Relaxed structures: P21/c Mg3P2O8(011) on Pnma BaCu2Se2(001)

2 cells of Mg3P2O8(011) on 3 of BaCu2Se2(001), with [100] along [1-10]; the film is strained by +4.8% and +1.2% in the plane and −2.1% along its normal. The learned potential PET-MAD placed the film on the substrate, for up to three pairs of terminations. DFT then relaxed up to 6 Å on each side of the interface, with the rest of the substrate held and the rest of the film rigid, and the same atoms of each slab alone.

The interface (30 Ba, 60 Cu, 48 Mg, 128 O, 32 P and 60 Se atoms), relaxed in r2SCAN+rVV10:
358
Lattice="4.1754 9.5107 0 -12.5261 0 0 0 0 64" pbc="T T F"
Se -7.302 6.055 7.099
Se -3.126 6.055 7.099
Se 1.049 6.055 7.099
Cu -7.31 8.428 7.593
Cu -3.135 8.428 7.593
Cu 1.041 8.428 7.593
Cu -9.39 5.602 8.065
Cu -5.215 5.602 8.065
Cu -1.039 5.602 8.065
Se -5.22 9.509 8.349
Se -1.045 9.509 8.349
Se 3.13 9.509 8.349
Ba -7.308 2.58 8.6
Ba -3.133 2.58 8.6
Ba 1.042 2.58 8.6
Se -9.391 4.534 10.292
Se -5.216 4.534 10.292
Se -1.041 4.534 10.292
Ba -7.306 7.178 10.274
Ba -3.131 7.178 10.274
Ba 1.044 7.178 10.274
Cu -9.395 0.508 10.739
Cu -5.219 0.508 10.739
Cu -1.044 0.508 10.739
Se -11.482 1.477 11.617
Se -7.307 1.477 11.617
Se -3.132 1.477 11.617
Cu -7.304 3.968 11.626
Cu -3.129 3.968 11.626
Cu 1.046 3.968 11.626
Cu -9.395 5.495 12.54
Cu -5.219 5.495 12.54
Cu -1.044 5.495 12.54
Se -5.219 7.997 12.494
Se -1.044 7.997 12.494
Se 3.131 7.997 12.494
Cu -7.307 8.987 13.271
Cu -3.131 8.987 13.271
Cu 1.044 8.987 13.271
Se -7.307 4.961 13.896
Se -3.131 4.961 13.896
Se 1.044 4.961 13.896
Ba -9.395 2.296 13.98
Ba -5.219 2.296 13.98
Ba -1.044 2.296 13.98
Ba -9.395 7.051 15.543
Ba -5.219 7.051 15.543
Ba -1.044 7.051 15.543
Se -11.482 0.206 15.628
Se -7.307 0.206 15.628
Se -3.131 0.206 15.628
Cu -7.307 4.232 16.252
Cu -3.131 4.232 16.252
Cu 1.044 4.232 16.252
Cu -9.395 0.739 16.984
Cu -5.219 0.739 16.984
Cu -1.044 0.739 16.984
Se -9.395 3.241 17.029
Se -5.219 3.241 17.029
Se -1.044 3.241 17.029
Se -7.307 6.269 17.87
Se -3.132 6.269 17.87
Se 1.044 6.269 17.87
Cu -7.307 8.771 17.916
Cu -3.131 8.771 17.916
Cu 1.044 8.771 17.916
Cu -9.395 5.279 18.647
Cu -5.219 5.279 18.647
Cu -1.044 5.279 18.647
Se -5.219 9.305 19.271
Se -1.044 9.305 19.271
Se 3.131 9.305 19.271
Ba -7.307 2.459 19.356
Ba -3.131 2.459 19.356
Ba 1.044 2.459 19.356
Ba -7.307 7.215 20.919
Ba -3.132 7.215 20.919
Ba 1.044 7.215 20.919
Se -9.395 4.549 21.004
Se -5.219 4.549 21.004
Se -1.044 4.549 21.004
Cu -9.395 0.523 21.628
Cu -5.219 0.523 21.628
Cu -1.044 0.523 21.628
Se -11.482 1.514 22.405
Se -7.307 1.514 22.405
Se -3.131 1.514 22.405
Cu -7.307 4.016 22.36
Cu -3.131 4.016 22.36
Cu 1.044 4.016 22.36
Se -5.219 7.997 23.246
Se -1.044 7.997 23.246
Se 3.131 7.997 23.246
Cu -9.395 5.495 23.291
Cu -5.219 5.495 23.291
Cu -1.044 5.495 23.291
Cu -7.307 8.987 24.023
Cu -3.131 8.987 24.023
Cu 1.044 8.987 24.023
Se -7.307 4.961 24.647
Se -3.131 4.961 24.647
Se 1.044 4.961 24.647
Ba -9.395 2.296 24.732
Ba -5.219 2.296 24.732
Ba -1.044 2.296 24.732
Ba -9.395 7.051 26.295
Ba -5.219 7.051 26.295
Ba -1.044 7.051 26.295
Se -11.482 0.206 26.379
Se -7.307 0.206 26.379
Se -3.131 0.206 26.379
Cu -7.307 4.232 27.004
Cu -3.131 4.232 27.004
Cu 1.044 4.232 27.004
Cu -9.395 0.739 27.735
Cu -5.219 0.739 27.735
Cu -1.044 0.739 27.735
Se -9.395 3.241 27.781
Se -5.219 3.241 27.781
Se -1.044 3.241 27.781
Se -7.301 6.258 28.619
Cu -7.285 8.771 28.646
Cu -3.166 8.751 28.635
Se 1.037 6.21 28.716
Se -3.146 6.262 28.684
Cu 1.043 8.688 28.678
Cu -1.076 5.231 29.462
Cu -9.361 5.328 29.547
Cu -5.232 5.29 29.474
Se -1.057 9.232 29.911
Se 3.149 9.206 29.907
Ba -7.308 2.441 29.981
Se -5.255 9.335 30.018
Ba -3.129 2.414 30.084
Ba 1.08 2.599 30.203
Ba -7.337 7.242 31.65
Ba -3.101 7.499 31.692
Se -5.308 4.777 31.836
Se -1.142 4.636 31.87
Se -9.361 4.706 31.89
Ba 0.957 7.123 31.996
Cu -0.934 0.58 32.08
Cu -5.296 0.733 32.102
Cu -9.391 0.793 32.277
Cu -7.332 3.693 32.681
Cu -3.241 4.282 32.762
Se -3.109 0.674 32.898
Se -7.284 1.321 33.147
Cu -0.495 2.768 33.113
Se -11.498 0.857 33.33
O -1.212 7.598 34.058
O -3.528 3.308 34.429
Mg -4.69 1.631 34.773
O 1.092 7.253 35.019
O -1.131 2.55 35.084
Mg -2.436 6.349 35.115
P -0.294 7.864 35.307
P -2.456 3.197 35.534
O -4.139 6.938 35.746
O -0.186 9.336 35.726
Mg 0.223 1.352 35.849
O -6.135 2.278 35.863
O -2.108 4.638 35.947
Mg 2.198 6.257 36.25
O -1.032 7.08 36.426
O -3.142 2.368 36.61
O -1.169 0.025 36.736
O -10.731 2.39 36.765
O 0.87 4.808 36.834
O -8.612 7.135 36.809
O -7.099 9.232 36.848
O -9.25 4.525 36.854
P -6.385 2.218 37.343
P -10.563 3.823 37.311
P -4.34 6.971 37.26
P -8.437 8.605 37.3
Mg -3.418 0.632 37.46
Mg -9.571 0.677 37.474
Mg -7.484 5.388 37.506
Mg -1.182 5.405 37.537
O -7.771 1.594 37.713
O -5.705 6.344 37.672
O -4.201 8.435 37.76
O -6.283 3.664 37.914
O -3.315 6.051 38
O -5.396 1.239 38.067
O -1.226 3.631 38.501
O 0.852 8.364 38.468
Mg -4.715 4.693 38.664
Mg -2.664 9.43 38.657
O -8.521 8.571 38.85
O -10.604 3.763 38.86
O -2.288 1.379 39.188
O -0.171 6.128 39.197
O -9.983 0.627 39.432
O -7.913 5.399 39.441
P -2.086 2.864 39.532
P 0.006 7.62 39.537
O -3.479 3.514 39.702
O -1.398 8.245 39.691
Mg 0.214 4.275 39.901
Mg 2.304 9.075 39.879
Mg -9.275 4.09 40.302
Mg -7.188 8.845 40.302
O -7.693 0.189 40.514
O -5.605 4.944 40.514
P -9.101 0.796 40.698
P -7.013 5.552 40.698
O -1.225 3.064 40.81
O 0.863 7.819 40.81
O -8.911 2.275 41.071
O -6.824 7.031 41.071
O 1.581 4.641 41.288
O 3.668 9.396 41.288
Mg -4.43 3.698 41.496
Mg -2.343 8.454 41.496
O -9.922 0.013 41.743
O -7.834 4.768 41.743
O -5.89 2.434 42.232
O -3.803 7.19 42.232
O -5.056 0 42.357
O -3.483 2.034 42.364
O -2.969 4.756 42.357
O -1.395 6.789 42.364
P -4.844 1.448 42.813
Mg -7.942 3.059 42.819
Mg -1.676 3.055 42.819
P 1.493 4.665 42.824
P -2.756 6.204 42.813
Mg -5.855 7.814 42.819
Mg 0.411 7.81 42.819
P 3.581 9.421 42.824
O -0.383 1.357 43.284
O 0.133 4.08 43.273
O 1.705 6.112 43.284
O 2.221 8.835 43.273
O -9.986 3.678 43.403
O -7.898 8.433 43.403
O -8.044 1.351 43.897
O -5.957 6.106 43.897
Mg -11.449 2.415 44.143
Mg -9.361 7.17 44.143
O -4.93 1.474 44.349
O -2.842 6.229 44.349
O -6.967 3.84 44.566
O -4.88 8.596 44.566
O -2.125 3.049 44.827
O -0.037 7.804 44.827
P -8.864 0.563 44.94
P -6.776 5.318 44.94
O -10.271 1.172 45.126
O -8.183 5.927 45.126
Mg -6.602 2.026 45.334
Mg -4.515 6.781 45.334
Mg -3.527 1.787 45.708
Mg -1.439 6.543 45.708
O 0.143 2.642 45.92
O 2.23 7.397 45.92
P -1.265 3.249 46.104
P 0.822 8.005 46.104
O -8.002 0.761 46.217
O -5.915 5.517 46.217
O -1.075 4.728 46.477
O 1.012 9.483 46.477
O -5.197 2.338 46.694
O -3.11 7.094 46.694
Mg -11.208 1.396 46.902
Mg -9.121 6.151 46.902
O -2.086 2.466 47.15
O 0.001 7.221 47.15
O -0.142 0.132 47.638
O 1.945 4.887 47.638
O -9.747 2.453 47.764
O -8.173 4.486 47.77
O -7.659 7.209 47.764
O -6.086 9.242 47.77
Mg -8.454 0.752 48.225
Mg -2.194 0.756 48.226
P -5.285 2.363 48.231
P -9.534 3.901 48.219
Mg -6.367 5.508 48.225
Mg -0.106 5.512 48.226
P -3.197 7.118 48.231
P -7.446 8.656 48.219
O -6.645 1.777 48.679
O -5.073 3.81 48.69
O -4.557 6.532 48.679
O -2.985 8.565 48.69
O -4.238 1.375 48.81
O -2.15 6.13 48.81
O -0.208 3.803 49.303
O 1.879 8.559 49.303
Mg -5.701 0.112 49.549
Mg -3.613 4.868 49.549
O -9.62 3.927 49.755
O -7.532 8.682 49.755
O -1.219 1.538 49.972
O 0.869 6.293 49.972
O -8.903 0.747 50.234
O -6.815 5.502 50.234
P -1.028 3.016 50.347
P 1.06 7.771 50.347
O -2.435 3.624 50.532
O -0.347 8.38 50.532
Mg 1.233 4.479 50.74
Mg 3.321 9.234 50.74
Mg -8.239 4.255 51.145
Mg -6.151 9.011 51.145
O -6.641 0.312 51.343
O -4.554 5.067 51.343
P -8.041 0.945 51.512
P -5.954 5.7 51.512
O -0.133 3.181 51.605
O 1.954 7.937 51.605
O -7.856 2.429 51.867
O -5.768 7.184 51.867
O -12.043 0.046 52.151
O -9.955 4.801 52.151
Mg -3.314 3.9 52.399
Mg -1.226 8.655 52.399
O -8.887 0.179 52.56
O -6.8 4.935 52.56
O -4.723 2.57 53.074
O -2.635 7.326 53.074
O -3.843 0.158 53.242
O -1.756 4.914 53.242
O -2.334 2.23 53.351
O -0.247 6.985 53.351
Mg -0.565 3.178 53.539
Mg 1.523 7.933 53.539
Mg -6.803 3.177 53.614
Mg -4.715 7.933 53.614
P -10.012 4.742 53.696
P -7.925 9.497 53.696
P -3.705 1.616 53.78
P -1.617 6.372 53.78
O 0.569 1.436 54.216
O -8.906 3.793 54.191
O 1.207 4.043 54.159
O 2.656 6.191 54.216
O -6.819 8.549 54.191
O 3.294 8.799 54.159
O -6.978 1.414 54.56
O -4.891 6.169 54.56
Mg -10.232 2.323 54.753
Mg -8.144 7.078 54.753
O -3.882 1.606 55.287
O -5.88 3.92 55.345
O -1.794 6.361 55.287
O -3.792 8.676 55.345
P -7.773 0.672 55.703
P -5.685 5.427 55.703
O -9.158 1.286 55.867
O -7.07 6.041 55.867
Mg -5.595 2.08 56.007
Mg -3.508 6.835 56.007
O -6.849 0.861 56.909
O -4.762 5.616 56.909

The strained slab of P21/c Mg3P2O8(011) alone (48 Mg, 128 O and 32 P atoms), relaxed in r2SCAN+rVV10:
208
Lattice="4.1754 9.5107 0 -12.5261 0 0 0 0 35.84" pbc="T T F"
O -3.275 2.966 6.529
O -1.188 7.721 6.529
Mg -4.538 1.744 7.42
Mg -2.45 6.5 7.42
O -0.977 2.544 7.58
O 1.111 7.299 7.58
P -2.361 3.158 7.741
P -0.274 7.913 7.741
O -2.165 4.664 8.094
O -0.077 9.419 8.094
O -6.249 2.211 8.157
O -4.161 6.966 8.157
Mg 0.106 1.494 8.674
Mg 2.194 6.249 8.674
O -3.162 2.425 8.884
O -1.074 7.181 8.884
O -1.222 0.027 9.239
O -10.699 2.385 9.218
O 0.866 4.782 9.24
O -8.611 7.141 9.219
O -9.246 4.53 9.276
O -7.159 9.286 9.276
P -6.423 2.203 9.664
P -10.555 3.834 9.739
P -4.335 6.958 9.664
P -8.467 8.59 9.739
Mg -3.33 0.652 9.825
Mg -1.242 5.407 9.825
Mg -9.563 0.642 9.898
Mg -7.475 5.397 9.898
O -7.791 1.586 10.094
O -5.703 6.342 10.094
O -6.284 3.659 10.199
O -4.197 8.415 10.199
O -5.401 1.251 10.37
O -3.313 6.006 10.37
O -1.234 3.643 10.878
O 0.854 8.398 10.878
Mg -4.726 4.67 11.04
Mg -2.638 9.425 11.04
O -10.611 3.78 11.283
O -8.523 8.535 11.283
O -2.269 1.394 11.569
O -0.181 6.149 11.569
O -9.992 0.637 11.833
O -7.904 5.392 11.833
P -2.083 2.878 11.926
P 0.005 7.634 11.926
O -3.482 3.511 12.096
O -1.395 8.266 12.096
Mg 0.2 4.325 12.294
Mg 2.288 9.081 12.294
Mg -9.275 4.097 12.699
Mg -7.187 8.852 12.699
O -7.693 0.196 12.911
O -5.605 4.951 12.911
P -9.101 0.804 13.095
P -7.013 5.559 13.095
O -1.224 3.071 13.207
O 0.863 7.827 13.207
O -8.911 2.283 13.468
O -6.823 7.038 13.468
O 1.581 4.648 13.685
O 3.669 9.403 13.685
Mg -4.43 3.705 13.893
Mg -2.343 8.461 13.893
O -9.922 0.02 14.14
O -7.834 4.775 14.14
O -5.89 2.442 14.629
O -3.802 7.197 14.629
O -5.056 0.008 14.754
O -3.483 2.041 14.761
O -2.968 4.763 14.754
O -1.395 6.796 14.761
P -4.843 1.455 15.21
Mg -7.942 3.066 15.216
Mg -1.676 3.062 15.216
P 1.493 4.673 15.221
P -2.756 6.211 15.21
Mg -5.854 7.821 15.216
Mg 0.412 7.817 15.216
P 3.581 9.428 15.221
O -0.382 1.364 15.681
O 0.133 4.087 15.67
O 1.705 6.12 15.681
O 2.221 8.842 15.67
O -9.986 3.685 15.8
O -7.898 8.44 15.8
O -8.044 1.358 16.294
O -5.956 6.113 16.294
Mg -11.449 2.422 16.54
Mg -9.361 7.177 16.54
O -4.93 1.481 16.745
O -2.842 6.237 16.745
O -6.967 3.848 16.963
O -4.879 8.603 16.963
O -2.125 3.056 17.224
O -0.037 7.811 17.224
P -8.863 0.57 17.337
P -6.776 5.326 17.337
O -10.27 1.179 17.523
O -8.182 5.934 17.523
Mg -6.602 2.033 17.731
Mg -4.514 6.788 17.731
Mg -3.527 1.794 18.105
Mg -1.439 6.55 18.105
O 0.143 2.649 18.317
O 2.231 7.404 18.317
P -1.265 3.256 18.501
P 0.823 8.012 18.501
O -8.002 0.769 18.614
O -5.915 5.524 18.614
O -1.075 4.735 18.874
O 1.012 9.491 18.874
O -5.197 2.346 19.091
O -3.109 7.101 19.091
Mg -11.208 1.403 19.299
Mg -9.12 6.158 19.299
O -2.086 2.473 19.547
O 0.002 7.228 19.547
O -0.142 0.139 20.035
O 1.946 4.894 20.035
O -9.746 2.461 20.161
O -8.173 4.494 20.167
O -7.659 7.216 20.161
O -6.085 9.249 20.167
Mg -8.454 0.76 20.622
Mg -2.194 0.764 20.623
P -5.285 2.37 20.628
P -9.534 3.908 20.616
Mg -6.366 5.515 20.622
Mg -0.106 5.519 20.623
P -3.197 7.126 20.628
P -7.446 8.664 20.616
O -6.645 1.784 21.076
O -5.073 3.817 21.087
O -4.557 6.54 21.076
O -2.985 8.572 21.087
O -4.237 1.382 21.207
O -2.15 6.138 21.207
O -0.208 3.81 21.7
O 1.88 8.566 21.7
Mg -5.7 0.119 21.947
Mg -3.613 4.875 21.947
O -9.62 3.934 22.152
O -7.532 8.69 22.152
O -1.219 1.545 22.369
O 0.869 6.3 22.369
O -8.903 0.754 22.631
O -6.815 5.509 22.631
P -1.028 3.023 22.744
P 1.06 7.778 22.744
O -2.434 3.632 22.929
O -0.347 8.387 22.929
Mg 1.234 4.486 23.137
Mg 3.321 9.241 23.137
Mg -8.239 4.263 23.542
Mg -6.151 9.018 23.542
O -6.641 0.319 23.741
O -4.553 5.075 23.741
P -8.041 0.952 23.909
P -5.953 5.707 23.909
O -0.133 3.188 24.002
O 1.955 7.944 24.002
O -7.855 2.436 24.264
O -5.768 7.192 24.264
O -12.043 0.053 24.548
O -9.955 4.808 24.548
Mg -3.314 3.907 24.797
Mg -1.226 8.662 24.797
O -8.887 0.187 24.957
O -6.799 4.942 24.957
O -4.723 2.578 25.471
O -2.635 7.333 25.471
O -3.843 0.166 25.639
O -1.756 4.921 25.639
O -2.334 2.237 25.748
O -0.246 6.993 25.748
Mg -0.565 3.185 25.936
Mg 1.523 7.94 25.936
Mg -6.802 3.185 26.011
Mg -4.715 7.94 26.011
P -10.012 4.749 26.093
P -7.924 9.505 26.093
P -3.704 1.623 26.177
P -1.617 6.379 26.177
O 0.569 1.443 26.613
O -8.906 3.801 26.588
O 1.207 4.05 26.556
O 2.657 6.198 26.613
O -6.818 8.556 26.588
O 3.295 8.806 26.556
O -6.978 1.421 26.957
O -4.891 6.176 26.957
Mg -10.232 2.33 27.15
Mg -8.144 7.085 27.15
O -3.882 1.613 27.684
O -5.88 3.927 27.742
O -1.794 6.368 27.684
O -3.792 8.683 27.742
P -7.772 0.679 28.1
P -5.684 5.434 28.1
O -9.157 1.293 28.264
O -7.07 6.048 28.264
Mg -5.595 2.087 28.404
Mg -3.507 6.842 28.404
O -6.849 0.868 29.306
O -4.761 5.623 29.306

The interface (30 Ba, 60 Cu, 48 Mg, 128 O, 32 P and 60 Se atoms), relaxed in r2SCAN+rVV10:
358
Lattice="4.1754 9.5107 0 -12.5261 0 0 0 0 64" pbc="T T F"
Se -5.222 9.407 7.319
Se -1.047 9.407 7.319
Se 3.129 9.407 7.319
Ba -11.485 2.258 7.544
Ba -7.31 2.258 7.544
Ba -3.134 2.258 7.544
Ba -7.31 7.338 8.815
Ba -3.135 7.338 8.815
Ba 1.041 7.338 8.815
Se -9.394 4.642 8.901
Se -5.219 4.642 8.901
Se -1.043 4.642 8.901
Cu -9.393 0.481 9.652
Cu -5.218 0.481 9.652
Cu -1.042 0.481 9.652
Cu -7.307 4.056 10.309
Cu -3.132 4.056 10.309
Cu 1.044 4.056 10.309
Se -11.481 1.542 10.47
Se -7.306 1.542 10.47
Se -3.131 1.542 10.47
Se -5.219 7.985 11.209
Se -1.044 7.985 11.209
Se 3.132 7.985 11.209
Cu -9.394 5.466 11.255
Cu -5.218 5.466 11.255
Cu -1.043 5.466 11.255
Cu -7.304 8.923 12.048
Cu -3.129 8.923 12.048
Cu 1.047 8.923 12.048
Se -7.307 4.961 12.63
Se -3.131 4.961 12.63
Se 1.044 4.961 12.63
Ba -9.395 2.296 12.714
Ba -5.219 2.296 12.714
Ba -1.044 2.296 12.714
Ba -9.395 7.051 14.277
Ba -5.219 7.051 14.277
Ba -1.044 7.051 14.277
Se -11.482 0.206 14.362
Se -7.307 0.206 14.362
Se -3.131 0.206 14.362
Cu -7.307 4.232 14.986
Cu -3.131 4.232 14.986
Cu 1.044 4.232 14.986
Cu -9.395 0.739 15.718
Cu -5.219 0.739 15.718
Cu -1.044 0.739 15.718
Se -9.395 3.241 15.763
Se -5.219 3.241 15.763
Se -1.044 3.241 15.763
Se -7.307 6.269 16.604
Se -3.132 6.269 16.604
Se 1.044 6.269 16.604
Cu -7.307 8.771 16.649
Cu -3.131 8.771 16.649
Cu 1.044 8.771 16.649
Cu -9.395 5.279 17.381
Cu -5.219 5.279 17.381
Cu -1.044 5.279 17.381
Se -5.219 9.305 18.005
Se -1.044 9.305 18.005
Se 3.131 9.305 18.005
Ba -7.307 2.459 18.09
Ba -3.131 2.459 18.09
Ba 1.044 2.459 18.09
Se -9.395 4.549 19.738
Se -5.219 4.549 19.738
Se -1.044 4.549 19.738
Ba -7.307 7.215 19.653
Ba -3.132 7.215 19.653
Ba 1.044 7.215 19.653
Cu -9.395 0.523 20.362
Cu -5.219 0.523 20.362
Cu -1.044 0.523 20.362
Se -11.482 1.514 21.139
Se -7.307 1.514 21.139
Se -3.131 1.514 21.139
Cu -7.307 4.016 21.093
Cu -3.131 4.016 21.093
Cu 1.044 4.016 21.093
Cu -9.395 5.495 22.025
Cu -5.219 5.495 22.025
Cu -1.044 5.495 22.025
Se -5.219 7.997 21.98
Se -1.044 7.997 21.98
Se 3.131 7.997 21.98
Cu -7.307 8.987 22.757
Cu -3.131 8.987 22.757
Cu 1.044 8.987 22.757
Se -7.307 4.961 23.381
Se -3.131 4.961 23.381
Se 1.044 4.961 23.381
Ba -9.395 2.296 23.466
Ba -5.219 2.296 23.466
Ba -1.044 2.296 23.466
Ba -9.395 7.051 25.029
Ba -5.219 7.051 25.029
Ba -1.044 7.051 25.029
Se -11.482 0.206 25.113
Se -7.307 0.206 25.113
Se -3.131 0.206 25.113
Cu -7.307 4.232 25.738
Cu -3.131 4.232 25.738
Cu 1.044 4.232 25.738
Cu -9.395 0.739 26.469
Cu -5.219 0.739 26.469
Cu -1.044 0.739 26.469
Se -9.395 3.241 26.515
Se -5.219 3.241 26.515
Se -1.044 3.241 26.515
Se -7.307 6.269 27.355
Se -3.132 6.269 27.355
Se 1.044 6.269 27.355
Cu -7.307 8.771 27.401
Cu -3.131 8.771 27.401
Cu 1.044 8.771 27.401
Cu -9.395 5.279 28.132
Cu -5.219 5.279 28.132
Cu -1.044 5.279 28.132
Se -5.234 9.326 28.728
Se 3.116 9.323 28.72
Ba -7.33 2.367 28.75
Ba -3.083 2.365 28.804
Se -1.015 9.31 28.791
Ba -11.48 2.349 28.872
Se -5.205 4.335 30.285
Ba -3.166 7.301 30.284
Ba -7.391 7.362 30.357
Se -1.088 4.626 30.547
Se -9.482 4.68 30.54
Ba 1.093 7.455 30.716
Cu -5.137 0.762 31.071
Cu -7.571 3.703 31.558
Cu -3.187 3.941 31.605
Cu 0.993 3.99 31.574
Cu -9.469 0.504 31.837
Se -7.27 1.401 31.893
Se -3.117 1.555 32.125
Se -11.49 1.667 32.095
Cu -1 0.511 32.248
Cu -5.787 5.21 32.279
Cu -1.38 5.772 32.529
Se -5.189 7.498 32.633
Cu -8.897 5.483 32.703
Se 3.297 7.805 33.166
Cu -7.095 8.973 33.329
Cu -0.098 9.424 33.285
Cu -2.963 7.629 33.555
O -6.162 4.474 34.037
Se -0.7 7.334 34.017
Mg -6.844 1.404 34.489
O -3.819 9.324 34.465
O -8.553 5.107 34.731
Mg -5.031 6 34.91
O -10.421 0.367 35.074
P -7.226 4.453 35.17
O -5.268 0.913 35.486
O -7.486 2.987 35.542
P -4.918 9.225 35.544
O -3.336 5.481 35.608
Mg 2.784 6.431 35.634
O -5.247 7.745 35.809
Mg -11.678 1.501 35.989
O -6.523 5.291 36.259
O 1.237 5.351 36.533
O -0.834 0.573 36.609
O -10.367 2.94 36.617
O -0.25 3.213 36.614
O -8.336 7.644 36.601
O 1.784 8.022 36.615
O -8.511 0.421 36.75
P -5.149 0.806 37.009
P 1.061 3.916 37.086
P -3.106 5.494 37.116
P 3.118 8.63 37.113
Mg 0.025 7.094 37.205
Mg -8.237 2.267 37.337
Mg -1.995 2.306 37.28
Mg -6.304 7.025 37.343
O -3.776 1.357 37.49
O -1.748 6.147 37.495
O -1.193 8.852 37.475
O -3.198 4.024 37.618
O -6.156 1.768 37.723
O -4.139 6.387 37.866
O -8.28 4.054 38.287
O -6.269 8.831 38.309
Mg -2.734 7.836 38.414
Mg -4.761 3.049 38.46
O 1.068 3.977 38.639
O 3.154 8.67 38.659
O -9.379 1.59 39.018
O -7.279 6.32 38.994
O -1.635 2.327 39.235
O 0.421 7.11 39.212
P -9.561 0.094 39.328
P -7.455 4.829 39.337
O -6.048 4.209 39.496
O -3.986 8.968 39.497
Mg -9.768 3.422 39.68
Mg -7.668 8.169 39.711
Mg -0.274 3.629 40.096
Mg 1.814 8.385 40.096
O -3.943 2.775 40.308
O -1.856 7.53 40.308
P -2.535 2.167 40.492
P -0.448 6.923 40.492
O -8.324 4.655 40.605
O -6.237 9.411 40.605
O -2.725 0.689 40.865
O -0.638 5.444 40.865
O -11.13 3.078 41.082
O -9.042 7.833 41.082
Mg -5.119 4.021 41.29
Mg -3.031 8.776 41.29
O -1.714 2.951 41.537
O 0.373 7.706 41.537
O -5.746 0.529 42.026
O -3.658 5.285 42.026
O -8.153 0.93 42.158
O -6.58 2.963 42.151
O -6.066 5.686 42.158
O -4.492 7.719 42.151
P -6.793 1.516 42.607
P -11.042 3.054 42.618
Mg -7.872 4.664 42.613
Mg -1.607 4.66 42.614
P -4.705 6.271 42.607
P -8.954 7.809 42.618
Mg -5.785 9.419 42.613
Mg 0.481 9.416 42.614
O -11.254 1.607 43.078
O -9.682 3.64 43.067
O -9.166 6.362 43.078
O -7.594 8.395 43.067
O 0.437 4.042 43.197
O 2.525 8.797 43.197
O -3.592 1.613 43.691
O -1.505 6.369 43.691
Mg -0.188 0.549 43.937
Mg 1.9 5.304 43.937
O -6.707 1.49 44.143
O -4.619 6.245 44.143
O -2.582 3.879 44.36
O -0.494 8.634 44.36
O -7.424 4.67 44.621
O -5.336 9.426 44.621
P -2.773 2.401 44.735
P -0.685 7.156 44.735
O -1.366 1.792 44.92
O 0.722 6.548 44.92
Mg -5.034 0.938 45.128
Mg -2.946 5.694 45.128
Mg -8.109 1.177 45.503
Mg -6.022 5.932 45.503
O -11.779 0.322 45.714
O -9.692 5.077 45.714
P -8.284 4.47 45.898
P -6.196 9.225 45.898
O -3.634 2.202 46.011
O -1.546 6.958 46.011
O -8.473 2.991 46.271
O -6.386 7.746 46.271
O -6.439 0.625 46.489
O -4.352 5.381 46.489
Mg -0.428 1.568 46.696
Mg 1.659 6.324 46.696
O -9.55 0.498 46.944
O -7.463 5.253 46.944
O 1.032 2.832 47.432
O 3.119 7.587 47.432
O -1.89 0.511 47.558
O -1.375 3.233 47.564
O 0.198 5.266 47.558
O 0.712 7.988 47.564
P -6.352 0.601 48.025
Mg -9.443 2.208 48.02
Mg -3.182 2.211 48.02
P -0.015 3.818 48.013
P -4.264 5.356 48.025
Mg -7.355 6.963 48.02
Mg -1.095 6.967 48.02
P 2.073 8.573 48.013
O -4.992 1.187 48.474
O -4.476 3.909 48.484
O -2.904 5.942 48.474
O -2.388 8.665 48.484
O -7.399 1.589 48.604
O -5.311 6.344 48.604
O -9.341 3.916 49.097
O -7.253 8.671 49.097
Mg -5.936 2.852 49.344
Mg -3.848 7.607 49.344
O 0.071 3.792 49.549
O 2.159 8.548 49.549
O -10.418 1.426 49.766
O -8.33 6.181 49.766
O -2.734 2.217 50.028
O -0.646 6.973 50.028
P -8.521 4.703 50.141
P -6.433 9.459 50.141
O -7.114 4.095 50.326
O -5.027 8.85 50.326
Mg -10.782 3.241 50.534
Mg -8.695 7.996 50.534
Mg -1.31 3.464 50.939
Mg 0.778 8.219 50.939
O -4.995 2.652 51.138
O -2.907 7.407 51.138
P -3.595 2.019 51.307
P -1.508 6.775 51.307
O -9.415 4.538 51.399
O -7.328 9.293 51.399
O -3.781 0.535 51.661
O -1.693 5.29 51.661
O 0.406 2.918 51.945
O 2.494 7.673 51.945
Mg -6.235 3.819 52.194
Mg -4.147 8.575 52.194
O -2.749 2.784 52.354
O -0.661 7.54 52.354
O -6.914 0.394 52.868
O -4.826 5.149 52.868
O -7.793 2.805 53.036
O -5.705 7.561 53.036
O -9.302 0.734 53.145
O -7.214 5.489 53.145
Mg -8.984 4.541 53.333
Mg -6.896 9.297 53.333
Mg -2.746 4.542 53.408
Mg -0.658 9.297 53.408
P 0.463 2.977 53.49
P 2.551 7.732 53.49
P -7.932 1.348 53.574
P -5.844 6.103 53.574
O 0.321 1.528 54.01
O -10.756 3.676 53.953
O -0.643 3.926 53.985
O 2.408 6.283 54.01
O -8.668 8.431 53.953
O 1.445 8.681 53.985
O -4.658 1.55 54.354
O -2.57 6.305 54.354
Mg -1.405 0.641 54.548
Mg 0.683 5.397 54.548
O -7.755 1.358 55.081
O -3.669 3.799 55.139
O -5.667 6.113 55.081
O -1.581 8.554 55.139
P -3.864 2.292 55.497
P -1.776 7.047 55.497
O -2.479 1.678 55.662
O -0.391 6.434 55.662
Mg -6.041 0.884 55.801
Mg -3.953 5.639 55.801
O -4.787 2.103 56.703
O -2.7 6.859 56.703
